Relaxed structures from a DFT study of the etch step (*Si)GeH(OH)2 + HCl(g) → *SiH + GeHCl(OH)2(g) (HCl breaking the last Ge-Si back bond) on Si(111), with one H on each top Si atom

They can include metastable forms, forms that only their symmetry keeps from distorting, and reference structures, such as a clean host or a free molecule. Many lattices were held, and may come from another functional. Learned potentials proposed many of the starting structures, and made any amorphous part.

A slab (1 Ge, 20 H, 2 O and 54 Si atoms), relaxed in r2SCAN+rVV10 with the first 27 atoms held:
77
Lattice="11.531 0 0 -5.7655 9.9861 0 0 0 25" pbc="T T F"
H 1.922 1.11 6
H 5.765 1.11 6
H 9.609 1.11 6
H 0 4.438 6
H 3.844 4.438 6
H 7.687 4.438 6
H -1.922 7.767 6
H 1.922 7.767 6
H 5.766 7.767 6
Si 1.922 1.11 7.496
Si 5.765 1.11 7.496
Si 9.609 1.11 7.496
Si 0 4.438 7.496
Si 3.844 4.438 7.496
Si 7.687 4.438 7.496
Si -1.922 7.767 7.496
Si 1.922 7.767 7.496
Si 5.766 7.767 7.496
Si 0 0 8.28
Si 3.844 0 8.28
Si 7.687 0 8.28
Si -1.922 3.329 8.28
Si 1.922 3.329 8.28
Si 5.766 3.329 8.28
Si -3.844 6.657 8.28
Si 0 6.657 8.28
Si 3.844 6.657 8.28
Si 7.688 0.002 10.628
Si 1.923 3.326 10.629
Si 5.767 3.327 10.63
Si 9.608 3.326 10.628
Si -3.843 6.656 10.628
Si 0 6.657 10.622
Si 3.845 6.656 10.63
Si -1.921 9.984 10.625
Si 5.765 9.985 10.628
Si 0 2.217 11.414
Si 3.846 2.215 11.413
Si 7.688 2.218 11.423
Si -1.919 5.546 11.407
Si 1.921 5.547 11.408
Si 5.768 5.546 11.418
Si -3.843 8.876 11.41
Si 0.002 8.874 11.404
Si 3.844 8.875 11.416
Si 0.003 8.876 13.748
Si -0.001 2.215 13.765
Si 3.85 2.204 13.764
Si 7.685 2.218 13.777
Si -1.922 5.545 13.753
Si 5.774 5.538 13.773
Si 1.915 5.551 13.757
Si -3.836 8.875 13.759
Si 3.839 8.875 13.767
Si 1.922 1.106 14.525
Si 5.77 1.097 14.538
Si 9.61 1.107 14.531
Si -0.003 4.436 14.521
Si 3.835 4.43 14.501
Si 7.701 4.436 14.541
Si -1.913 7.763 14.516
Si 1.917 7.766 14.528
Si 5.769 7.767 14.51
H 1.924 1.103 16.021
H 5.765 1.06 16.028
H 9.616 1.102 16.026
H -0.004 4.441 16.016
H 7.732 4.459 16.031
H -1.909 7.764 16.011
H 1.905 7.769 16.021
H 5.793 7.786 16.011
Ge 3.85 4.444 16.883
H 4.605 6.628 17.131
O 5.371 3.575 17.268
O 3.932 6.092 17.568
H 2.682 3.829 17.663
H 5.504 3.483 18.218

A slab (1 Ge, 20 H, 2 O and 54 Si atoms), relaxed in r2SCAN+rVV10 with the first 27 atoms held:
77
Lattice="11.531 0 0 -5.7655 9.9861 0 0 0 25" pbc="T T F"
H 1.922 1.11 6
H 5.765 1.11 6
H 9.609 1.11 6
H 0 4.438 6
H 3.844 4.438 6
H 7.687 4.438 6
H -1.922 7.767 6
H 1.922 7.767 6
H 5.766 7.767 6
Si 1.922 1.11 7.496
Si 5.765 1.11 7.496
Si 9.609 1.11 7.496
Si 0 4.438 7.496
Si 3.844 4.438 7.496
Si 7.687 4.438 7.496
Si -1.922 7.767 7.496
Si 1.922 7.767 7.496
Si 5.766 7.767 7.496
Si 0 0 8.28
Si 3.844 0 8.28
Si 7.687 0 8.28
Si -1.922 3.329 8.28
Si 1.922 3.329 8.28
Si 5.766 3.329 8.28
Si -3.844 6.657 8.28
Si 0 6.657 8.28
Si 3.844 6.657 8.28
Si -1.921 3.327 10.628
Si 1.922 3.328 10.629
Si 5.767 3.329 10.629
Si -3.843 6.658 10.626
Si 0.002 6.656 10.627
Si 3.844 6.658 10.63
Si -1.921 9.984 10.623
Si 1.925 9.984 10.628
Si 5.764 9.985 10.628
Si 0.001 2.217 11.416
Si 3.845 2.215 11.408
Si 7.689 2.217 11.414
Si -1.921 5.547 11.41
Si 1.923 5.547 11.419
Si 5.769 5.55 11.414
Si -3.843 8.877 11.407
Si 0.001 8.876 11.407
Si 3.845 8.875 11.423
Si 0.003 2.211 13.767
Si 3.842 2.205 13.755
Si 7.689 2.216 13.763
Si -1.926 5.552 13.759
Si 1.924 5.554 13.774
Si 5.772 5.556 13.766
Si -3.847 8.874 13.752
Si 0.003 8.871 13.754
Si 3.845 8.872 13.777
Si 1.923 1.1 14.53
Si 5.768 1.102 14.519
Si 9.61 1.107 14.531
Si -0.004 4.436 14.511
Si 3.852 4.427 14.502
Si 7.689 4.435 14.524
Si -1.922 7.771 14.518
Si 1.919 7.772 14.542
Si 5.771 7.771 14.541
H 1.927 1.09 16.023
H 5.764 1.1 16.014
H 9.609 1.116 16.026
H -0.03 4.446 16.011
H 7.692 4.437 16.019
H -1.922 7.771 16.013
H 1.887 7.785 16.033
H 5.801 7.781 16.031
Ge 3.833 4.39 16.884
H 1.568 3.94 17.139
O 3.817 6.13 17.316
O 2.373 3.612 17.558
H 4.958 3.671 17.638
H 3.835 6.265 18.27

A slab (1 Ge, 20 H, 2 O and 54 Si atoms), relaxed in r2SCAN+rVV10 with the first 27 atoms held:
77
Lattice="11.531 0 0 -5.7655 9.9861 0 0 0 25" pbc="T T F"
H 1.922 1.11 6
H 5.765 1.11 6
H 9.609 1.11 6
H 0 4.438 6
H 3.844 4.438 6
H 7.687 4.438 6
H -1.922 7.767 6
H 1.922 7.767 6
H 5.766 7.767 6
Si 1.922 1.11 7.496
Si 5.765 1.11 7.496
Si 9.609 1.11 7.496
Si 0 4.438 7.496
Si 3.844 4.438 7.496
Si 7.687 4.438 7.496
Si -1.922 7.767 7.496
Si 1.922 7.767 7.496
Si 5.766 7.767 7.496
Si 0 0 8.28
Si 3.844 0 8.28
Si 7.687 0 8.28
Si -1.922 3.329 8.28
Si 1.922 3.329 8.28
Si 5.766 3.329 8.28
Si -3.844 6.657 8.28
Si 0 6.657 8.28
Si 3.844 6.657 8.28
Si 7.687 -0.001 10.628
Si 1.923 3.327 10.628
Si 5.765 3.33 10.631
Si 9.607 3.328 10.627
Si -0.004 6.658 10.624
Si 3.847 6.657 10.629
Si 7.685 6.656 10.629
Si -5.766 9.985 10.627
Si -1.922 9.985 10.628
Si 0 2.218 11.408
Si 3.844 2.216 11.418
Si 7.687 2.217 11.414
Si -1.923 5.547 11.413
Si 1.919 5.55 11.402
Si 5.767 5.547 11.428
Si -3.844 8.876 11.412
Si 0.001 8.876 11.413
Si 3.844 8.876 11.413
Si 1.914 5.552 13.748
Si -0.004 2.218 13.757
Si 3.849 2.212 13.771
Si 7.687 2.22 13.762
Si -1.928 5.547 13.762
Si 5.772 5.551 13.786
Si -3.846 8.871 13.762
Si -0.001 8.878 13.762
Si 3.848 8.876 13.762
Si 1.918 1.107 14.515
Si 5.774 1.106 14.537
Si 9.607 1.108 14.523
Si -0.002 4.437 14.515
Si 3.833 4.441 14.504
Si 7.692 4.432 14.541
Si -1.92 7.766 14.524
Si 1.924 7.768 14.52
Si 5.765 7.772 14.541
H 1.896 1.101 16.014
H 5.783 1.098 16.029
H 9.613 1.11 16.018
H 0.007 4.431 16.012
H 7.714 4.423 16.032
H -1.922 7.766 16.019
H 1.928 7.758 16.016
H 5.766 7.791 16.033
Ge 3.752 4.417 16.895
O 5.237 5.238 17.433
H 3.134 2.272 17.595
O 3.954 2.777 17.59
H 2.512 5.056 17.558
H 5.421 5.043 18.359

A slab (1 Ge, 20 H, 2 O and 54 Si atoms), relaxed in r2SCAN+rVV10 with the first 27 atoms held:
77
Lattice="11.531 0 0 -5.7655 9.9861 0 0 0 27.5" pbc="T T F"
H 1.922 1.11 6
H 5.765 1.11 6
H 9.609 1.11 6
H 0 4.438 6
H 3.844 4.438 6
H 7.687 4.438 6
H -1.922 7.767 6
H 1.922 7.767 6
H 5.766 7.767 6
Si 1.922 1.11 7.496
Si 5.765 1.11 7.496
Si 9.609 1.11 7.496
Si 0 4.438 7.496
Si 3.844 4.438 7.496
Si 7.687 4.438 7.496
Si -1.922 7.767 7.496
Si 1.922 7.767 7.496
Si 5.766 7.767 7.496
Si 0 0 8.28
Si 3.844 0 8.28
Si 7.687 0 8.28
Si -1.922 3.329 8.28
Si 1.922 3.329 8.28
Si 5.766 3.329 8.28
Si -3.844 6.657 8.28
Si 0 6.657 8.28
Si 3.844 6.657 8.28
Si -1.922 3.327 10.628
Si 1.922 3.329 10.629
Si 5.766 3.329 10.629
Si -3.844 6.656 10.626
Si 0.001 6.656 10.628
Si 3.844 6.658 10.63
Si -1.922 9.984 10.623
Si 1.924 9.984 10.628
Si 5.763 9.984 10.628
Si 0.001 2.217 11.415
Si 3.845 2.215 11.408
Si 7.688 2.217 11.413
Si -1.922 5.546 11.41
Si 1.923 5.547 11.419
Si 5.767 5.549 11.416
Si -3.843 8.875 11.406
Si 0 8.877 11.407
Si 3.845 8.874 11.424
Si 0.004 2.211 13.767
Si 3.844 2.204 13.755
Si 7.69 2.216 13.764
Si -1.925 5.551 13.76
Si 1.926 5.553 13.774
Si 5.772 5.554 13.768
Si -3.844 8.872 13.751
Si 0.004 8.872 13.754
Si 3.847 8.871 13.778
Si 1.925 1.098 14.529
Si 5.77 1.102 14.521
Si 9.611 1.107 14.528
Si -0.002 4.435 14.511
Si 3.852 4.424 14.504
Si 7.691 4.434 14.525
Si -1.92 7.771 14.519
Si 1.92 7.771 14.542
Si 5.774 7.77 14.54
H 1.928 1.089 16.022
H 5.766 1.1 16.016
H 9.61 1.118 16.023
H -0.029 4.445 16.012
H 7.694 4.436 16.021
H -1.92 7.771 16.014
H 1.886 7.786 16.032
H 5.805 7.782 16.03
Ge 3.827 4.394 16.886
H 1.56 3.952 17.142
O 3.814 6.139 17.301
O 2.364 3.628 17.567
H 4.947 3.679 17.65
H 3.809 6.284 18.254

A slab (1 Cl, 1 Ge, 21 H, 2 O and 54 Si atoms), relaxed in r2SCAN+rVV10 with the first 27 atoms held:
79
Lattice="11.531 0 0 -5.7655 9.9861 0 0 0 27.5" pbc="T T F"
H 1.922 1.11 6
H 5.765 1.11 6
H 9.609 1.11 6
H 0 4.438 6
H 3.844 4.438 6
H 7.687 4.438 6
H -1.922 7.767 6
H 1.922 7.767 6
H 5.766 7.767 6
Si 1.922 1.11 7.496
Si 5.765 1.11 7.496
Si 9.609 1.11 7.496
Si 0 4.438 7.496
Si 3.844 4.438 7.496
Si 7.687 4.438 7.496
Si -1.922 7.767 7.496
Si 1.922 7.767 7.496
Si 5.766 7.767 7.496
Si 0 0 8.28
Si 3.844 0 8.28
Si 7.687 0 8.28
Si -1.922 3.329 8.28
Si 1.922 3.329 8.28
Si 5.766 3.329 8.28
Si -3.844 6.657 8.28
Si 0 6.657 8.28
Si 3.844 6.657 8.28
Si 11.529 0 10.628
Si -1.92 3.328 10.628
Si 1.922 3.329 10.629
Si 5.767 3.33 10.63
Si -3.842 6.66 10.625
Si 0.003 6.659 10.628
Si 3.844 6.659 10.63
Si -1.919 9.985 10.623
Si 1.924 9.985 10.628
Si 0.002 2.218 11.417
Si 3.845 2.215 11.408
Si 7.689 2.218 11.412
Si -1.921 5.549 11.406
Si 1.923 5.548 11.418
Si 5.77 5.552 11.413
Si -3.841 8.879 11.405
Si 0.002 8.878 11.412
Si 3.845 8.876 11.423
Si -3.843 8.877 13.749
Si 0.003 2.211 13.77
Si 3.842 2.208 13.756
Si 7.688 2.209 13.763
Si -1.921 5.556 13.756
Si 1.925 5.553 13.772
Si 5.763 5.561 13.764
Si 0.004 8.871 13.759
Si 3.843 8.872 13.777
Si 1.925 1.102 14.531
Si 5.764 1.103 14.524
Si 9.611 1.105 14.533
Si -0.003 4.436 14.513
Si 3.85 4.426 14.506
Si 7.688 4.436 14.499
Si -1.924 7.773 14.523
Si 1.92 7.769 14.546
Si 5.774 7.779 14.536
H 1.93 1.089 16.024
H 5.766 1.106 16.019
H 9.611 1.109 16.028
H 7.699 4.423 16.004
H -0.037 4.451 16.012
H -1.929 7.764 16.018
H 1.891 7.777 16.036
H 5.815 7.807 16.025
Ge 3.879 4.469 16.888
H 1.607 4.129 17.195
O 3.913 6.215 17.28
H 7.327 5.613 17.414
O 2.404 3.743 17.576
H 5.01 3.747 17.627
H 4.573 6.419 17.954
Cl 7.153 6.294 18.493

A slab (1 Cl, 1 Ge, 21 H, 2 O and 54 Si atoms), relaxed in r2SCAN+rVV10 with the first 27 atoms held:
79
Lattice="11.531 0 0 -5.7655 9.9861 0 0 0 27.5" pbc="T T F"
H 1.922 1.11 6
H 5.765 1.11 6
H 9.609 1.11 6
H 0 4.438 6
H 3.844 4.438 6
H 7.687 4.438 6
H -1.922 7.767 6
H 1.922 7.767 6
H 5.766 7.767 6
Si 1.922 1.11 7.496
Si 5.765 1.11 7.496
Si 9.609 1.11 7.496
Si 0 4.438 7.496
Si 3.844 4.438 7.496
Si 7.687 4.438 7.496
Si -1.922 7.767 7.496
Si 1.922 7.767 7.496
Si 5.766 7.767 7.496
Si 0 0 8.28
Si 3.844 0 8.28
Si 7.687 0 8.28
Si -1.922 3.329 8.28
Si 1.922 3.329 8.28
Si 5.766 3.329 8.28
Si -3.844 6.657 8.28
Si 0 6.657 8.28
Si 3.844 6.657 8.28
Si -0.001 0.002 10.627
Si 7.688 0 10.628
Si -1.92 3.329 10.628
Si 1.921 3.329 10.63
Si 5.766 3.327 10.627
Si -3.842 6.66 10.623
Si 0.003 6.658 10.63
Si 3.841 6.658 10.629
Si -1.921 9.984 10.626
Si 0.001 2.219 11.419
Si 3.844 2.216 11.409
Si 7.689 2.219 11.412
Si -1.922 5.55 11.407
Si 1.923 5.546 11.426
Si 5.769 5.55 11.402
Si -3.844 8.877 11.41
Si 0.002 8.877 11.415
Si 3.845 8.877 11.413
Si 5.773 5.552 13.748
Si 0.003 2.218 13.773
Si 3.844 2.211 13.756
Si 7.69 2.219 13.763
Si 1.925 5.546 13.784
Si -1.922 5.552 13.754
Si -3.845 8.879 13.759
Si 0.001 8.875 13.766
Si 3.845 8.876 13.764
Si 1.925 1.107 14.532
Si 5.768 1.11 14.521
Si 9.61 1.108 14.526
Si -0.008 4.44 14.524
Si 3.861 4.431 14.501
Si 7.69 4.44 14.517
Si -1.924 7.768 14.522
Si 1.925 7.77 14.532
Si 5.767 7.767 14.522
H 1.933 1.091 16.025
H 5.764 1.117 16.017
H 9.605 1.106 16.022
H 3.923 4.426 15.987
H 7.687 4.443 16.014
H -0.06 4.456 16.017
H -1.929 7.766 16.018
H 1.924 7.783 16.027
H 5.769 7.764 16.017
O 1.961 3.536 17.68
H 1.133 3.912 18.003
H 4.499 3.136 18.305
Cl 3.801 6.09 18.455
Ge 3.319 4.002 18.691
O 2.794 3.821 20.367
H 3.081 4.565 20.907

A slab (1 Cl, 1 Ge, 21 H, 2 O and 54 Si atoms), relaxed in r2SCAN+rVV10 with the first 27 atoms held:
79
Lattice="11.531 0 0 -5.7655 9.9861 0 0 0 27.5" pbc="T T F"
H 1.922 1.11 6
H 5.765 1.11 6
H 9.609 1.11 6
H 0 4.438 6
H 3.844 4.438 6
H 7.687 4.438 6
H -1.922 7.767 6
H 1.922 7.767 6
H 5.766 7.767 6
Si 1.922 1.11 7.496
Si 5.765 1.11 7.496
Si 9.609 1.11 7.496
Si 0 4.438 7.496
Si 3.844 4.438 7.496
Si 7.687 4.438 7.496
Si -1.922 7.767 7.496
Si 1.922 7.767 7.496
Si 5.766 7.767 7.496
Si 0 0 8.28
Si 3.844 0 8.28
Si 7.687 0 8.28
Si -1.922 3.329 8.28
Si 1.922 3.329 8.28
Si 5.766 3.329 8.28
Si -3.844 6.657 8.28
Si 0 6.657 8.28
Si 3.844 6.657 8.28
Si 0.001 0 10.627
Si 3.844 0 10.629
Si 7.688 0.001 10.628
Si -1.922 3.33 10.626
Si 1.923 3.326 10.63
Si 5.765 3.326 10.63
Si -3.841 6.658 10.625
Si 0 6.659 10.626
Si 3.845 6.657 10.629
Si -0.001 2.22 11.411
Si 3.844 2.216 11.426
Si 7.69 2.22 11.415
Si -1.92 5.548 11.409
Si 1.921 5.547 11.41
Si 5.77 5.546 11.409
Si -3.843 8.875 11.411
Si 0.002 8.877 11.414
Si 3.845 8.876 11.412
Si 0 2.219 13.76
Si 3.843 2.198 13.785
Si 7.693 2.223 13.764
Si 1.914 5.549 13.762
Si 5.782 5.548 13.759
Si -1.92 5.551 13.755
Si -3.841 8.874 13.76
Si -0.001 8.877 13.764
Si 3.846 8.876 13.763
Si 1.907 1.101 14.534
Si 5.782 1.105 14.534
Si 9.612 1.109 14.525
Si -0.005 4.436 14.526
Si 3.848 4.436 14.489
Si 7.7 4.439 14.536
Si -1.921 7.766 14.528
Si 1.923 7.769 14.524
Si 5.769 7.767 14.523
H 1.874 1.078 16.022
H 5.805 1.089 16.026
H 9.615 1.107 16.02
H -0.015 4.445 16.021
H 7.713 4.45 16.027
H -1.922 7.763 16.022
H 1.922 7.766 16.02
H 5.77 7.764 16.019
Ge 3.918 4.547 16.868
O 2.526 3.531 17.497
H 3.795 5.922 17.536
H 5.317 2.867 17.626
O 5.389 3.83 17.561
H 3.094 2.092 17.975
Cl 3.742 0.972 18.328
H 2.106 3.934 18.266

A slab (1 Cl, 1 Ge, 21 H, 2 O and 54 Si atoms), relaxed in r2SCAN+rVV10 with the first 27 atoms held:
79
Lattice="11.531 0 0 -5.7655 9.9861 0 0 0 27.5" pbc="T T F"
H 1.922 1.11 6
H 5.765 1.11 6
H 9.609 1.11 6
H 0 4.438 6
H 3.844 4.438 6
H 7.687 4.438 6
H -1.922 7.767 6
H 1.922 7.767 6
H 5.766 7.767 6
Si 1.922 1.11 7.496
Si 5.765 1.11 7.496
Si 9.609 1.11 7.496
Si 0 4.438 7.496
Si 3.844 4.438 7.496
Si 7.687 4.438 7.496
Si -1.922 7.767 7.496
Si 1.922 7.767 7.496
Si 5.766 7.767 7.496
Si 0 0 8.28
Si 3.844 0 8.28
Si 7.687 0 8.28
Si -1.922 3.329 8.28
Si 1.922 3.329 8.28
Si 5.766 3.329 8.28
Si -3.844 6.657 8.28
Si 0 6.657 8.28
Si 3.844 6.657 8.28
Si 0.001 0 10.627
Si -1.922 3.329 10.628
Si 1.922 3.327 10.629
Si 5.769 3.332 10.628
Si -3.843 6.66 10.628
Si 0 6.656 10.629
Si 3.846 6.657 10.631
Si -1.919 9.983 10.625
Si 1.922 9.984 10.625
Si 0 2.219 11.415
Si 3.847 2.216 11.403
Si 7.689 2.215 11.408
Si -1.923 5.547 11.413
Si 1.924 5.546 11.418
Si 5.769 5.551 11.421
Si -3.841 8.879 11.413
Si 0.002 8.874 11.414
Si 3.844 8.877 11.413
Si 0.001 2.213 13.767
Si 3.85 2.205 13.75
Si 7.691 2.214 13.754
Si -1.933 5.553 13.763
Si 1.921 5.551 13.775
Si 5.784 5.561 13.778
Si -3.84 8.879 13.762
Si -0.001 8.868 13.764
Si 3.848 8.875 13.762
Si 1.927 1.111 14.529
Si 5.774 1.101 14.52
Si 9.609 1.105 14.526
Si -0.012 4.437 14.513
Si 3.857 4.43 14.495
Si 7.693 4.423 14.533
Si -1.924 7.768 14.536
Si 1.927 7.771 14.535
Si 5.771 7.783 14.538
H 1.939 1.129 16.023
H 5.773 1.104 16.015
H 9.605 1.108 16.021
H -0.051 4.45 16.014
H 7.699 4.398 16.025
H -1.92 7.769 16.029
H 1.921 7.77 16.029
H 5.775 7.828 16.025
Ge 3.881 4.331 16.879
H 1.56 4.243 17.094
O 4.271 6.012 17.474
H 4.864 3.388 17.577
O 2.311 3.946 17.622
H 5.864 6.215 17.902
Cl 7.151 6.307 18.231
H 3.741 6.203 18.259

A slab (1 Cl, 1 Ge, 21 H, 2 O and 54 Si atoms), relaxed in r2SCAN+rVV10 with the first 27 atoms held:
79
Lattice="11.531 0 0 -5.7655 9.9861 0 0 0 27.5" pbc="T T F"
H 1.922 1.11 6
H 5.765 1.11 6
H 9.609 1.11 6
H 0 4.438 6
H 3.844 4.438 6
H 7.687 4.438 6
H -1.922 7.767 6
H 1.922 7.767 6
H 5.766 7.767 6
Si 1.922 1.11 7.496
Si 5.765 1.11 7.496
Si 9.609 1.11 7.496
Si 0 4.438 7.496
Si 3.844 4.438 7.496
Si 7.687 4.438 7.496
Si -1.922 7.767 7.496
Si 1.922 7.767 7.496
Si 5.766 7.767 7.496
Si 0 0 8.28
Si 3.844 0 8.28
Si 7.687 0 8.28
Si -1.922 3.329 8.28
Si 1.922 3.329 8.28
Si 5.766 3.329 8.28
Si -3.844 6.657 8.28
Si 0 6.657 8.28
Si 3.844 6.657 8.28
Si 0.003 0.001 10.626
Si 7.685 0 10.625
Si -1.922 3.328 10.629
Si 1.922 3.326 10.629
Si 5.767 3.331 10.629
Si -3.843 6.659 10.627
Si 0 6.656 10.63
Si 3.846 6.656 10.629
Si -1.92 9.984 10.627
Si 0 2.218 11.418
Si 3.846 2.216 11.411
Si 7.688 2.217 11.41
Si -1.923 5.547 11.415
Si 1.924 5.545 11.414
Si 5.769 5.55 11.42
Si -3.841 8.877 11.413
Si 0.002 8.875 11.416
Si 3.842 8.878 11.402
Si 3.848 8.88 13.746
Si 0.003 2.211 13.771
Si 3.844 2.21 13.761
Si 7.688 2.219 13.758
Si 1.923 5.546 13.769
Si -1.932 5.552 13.766
Si 5.78 5.559 13.775
Si -3.838 8.881 13.761
Si -0.005 8.873 13.769
Si 1.925 1.107 14.54
Si 5.771 1.107 14.526
Si 9.605 1.107 14.524
Si -0.009 4.437 14.513
Si 3.857 4.435 14.509
Si 7.691 4.428 14.539
Si -1.925 7.766 14.539
Si 1.93 7.771 14.515
Si 5.767 7.785 14.522
H 1.931 1.102 16.032
H 5.773 1.108 16.021
H 9.598 1.092 16.018
H 7.697 4.407 16.03
H -0.033 4.453 16.013
H -1.921 7.768 16.032
H 1.947 7.765 16.016
H 5.747 7.835 16.011
Ge 3.884 4.355 16.902
H 1.574 4.09 17.07
H 3.685 6.705 17.21
H 4.95 3.517 17.595
O 2.341 3.764 17.554
O 4.208 5.996 17.602
H 5.827 6.332 17.967
Cl 7.122 6.471 18.194

A slab (1 Cl, 1 Ge, 21 H, 2 O and 54 Si atoms), relaxed in r2SCAN+rVV10 with the first 27 atoms held:
79
Lattice="11.531 0 0 -5.7655 9.9861 0 0 0 27.5" pbc="T T F"
H 1.922 1.11 6
H 5.765 1.11 6
H 9.609 1.11 6
H 0 4.438 6
H 3.844 4.438 6
H 7.687 4.438 6
H -1.922 7.767 6
H 1.922 7.767 6
H 5.766 7.767 6
Si 1.922 1.11 7.496
Si 5.765 1.11 7.496
Si 9.609 1.11 7.496
Si 0 4.438 7.496
Si 3.844 4.438 7.496
Si 7.687 4.438 7.496
Si -1.922 7.767 7.496
Si 1.922 7.767 7.496
Si 5.766 7.767 7.496
Si 0 0 8.28
Si 3.844 0 8.28
Si 7.687 0 8.28
Si -1.922 3.329 8.28
Si 1.922 3.329 8.28
Si 5.766 3.329 8.28
Si -3.844 6.657 8.28
Si 0 6.657 8.28
Si 3.844 6.657 8.28
Si -0.001 0.001 10.628
Si -1.92 3.327 10.628
Si 1.921 3.329 10.63
Si 5.766 3.328 10.629
Si -3.842 6.66 10.624
Si 0.003 6.657 10.628
Si 3.842 6.658 10.63
Si -1.92 9.984 10.624
Si 1.923 9.984 10.628
Si 0.002 2.219 11.421
Si 3.844 2.215 11.408
Si 7.689 2.217 11.412
Si -1.921 5.547 11.405
Si 1.922 5.547 11.425
Si 5.769 5.55 11.408
Si -3.842 8.878 11.406
Si 0.001 8.876 11.414
Si 3.845 8.876 11.418
Si 0.003 2.218 13.774
Si 3.843 2.204 13.757
Si 7.69 2.205 13.763
Si -1.91 5.549 13.752
Si 1.916 5.548 13.782
Si 5.767 5.556 13.759
Si -3.841 8.878 13.752
Si 0.005 8.868 13.764
Si 3.84 8.872 13.77
Si 1.922 1.103 14.536
Si 5.767 1.101 14.525
Si 9.615 1.104 14.532
Si -0.005 4.434 14.543
Si 3.85 4.427 14.497
Si 7.695 4.433 14.489
Si -1.924 7.766 14.52
Si 1.923 7.766 14.546
Si 5.771 7.776 14.525
H 1.934 1.086 16.028
H 5.767 1.106 16.02
H 9.606 1.102 16.027
H 7.706 4.414 15.995
H -0.044 4.45 16.033
H -1.93 7.758 16.016
H 1.909 7.778 16.038
H 5.794 7.793 16.016
Ge 3.912 4.439 16.874
H 7.448 5.547 17.348
O 2.351 3.735 17.377
O 3.889 6.115 17.496
H 5.082 3.704 17.563
H 4.749 6.353 17.869
H 2.17 3.918 18.306
Cl 7.205 6.252 18.402

A free molecule (1 Cl, 1 Ge, 3 H and 2 O atoms), relaxed in r2SCAN+rVV10:
7
pbc="F F F"
Ge 0.143 -0.429 -0.029
H 0.357 -1.894 0.286
O -0.183 0.592 1.371
H 0.597 1.092 1.635
O -1.254 -0.327 -1.084
H -1.552 0.583 -1.193
Cl 1.893 0.384 -0.985

A free molecule (1 Cl, 1 Ge, 3 H and 2 O atoms), relaxed in r2SCAN+rVV10:
7
pbc="F F F"
Ge 0.22 0.23 0.366
H 1.063 1.101 1.267
O 1.299 -0.771 -0.599
H 0.877 -1.579 -0.907
O -0.79 1.279 -0.623
H -1.579 0.833 -0.947
Cl -1.09 -1.094 1.443
